Crystal record: ScAu2Ga7 (I4/mmm)

This crystal was built from ScPt2Ga7 (I4/mmm; itself a constructed crystal) by replacing Pt by Au.

VASP relaxed the cell in r2SCAN, with PBE PAW potentials (Sc_sv, Ga_d, Au), a 450 eV cutoff, Gaussian smearing of 0.1 eV. A copy was also relaxed with the machine-learned potential SevenNet-0.

Computing times, on virtual CPUs of a shared Intel Xeon server
Method | k-points | One run
r2SCAN (VASP) | 8×8×8 | not given
r2SCAN (GPAW) | 8×8×8 | 18 min on 8 CPUs
MS2 (VASP) | 8×8×8 | not given
SevenNet-0 | n/a | under 1 s on 1 CPU
One run is the wall time to compute the 10-atom cell from scratch, at fixed geometry with those k-points, plus any analysis of its bands, orbitals and charges, which differs between methods.

The density of states is a broadened average over interpolated bands, and can be 20% or more from the value at the Fermi level itself.

Method | Formation energy (eV/atom) | Volume per atom (Å³) | Bulk modulus (GPa) | Density of states at E_F (states/eV per atom)
r2SCAN | −0.302 | 18.17 | n/a | 0.29
SevenNet-0 | −0.328 | 18.93 | 68 | n/a

It has no band gap in r2SCAN.

At 0 K, SevenNet-0 finds a vibration that is very soft or unstable.

The crystal is tetragonal, I4/mmm (No. 139), with a = 4.323 Å, c = 19.442 Å. Its sites are Sc 2a (0, 0, 0); Ga 2b (0, 0, 1/2), 4d (0, 1/2, 1/4), 8g (0, 1/2, 0.0970); Au 4e (0, 0, 0.1725).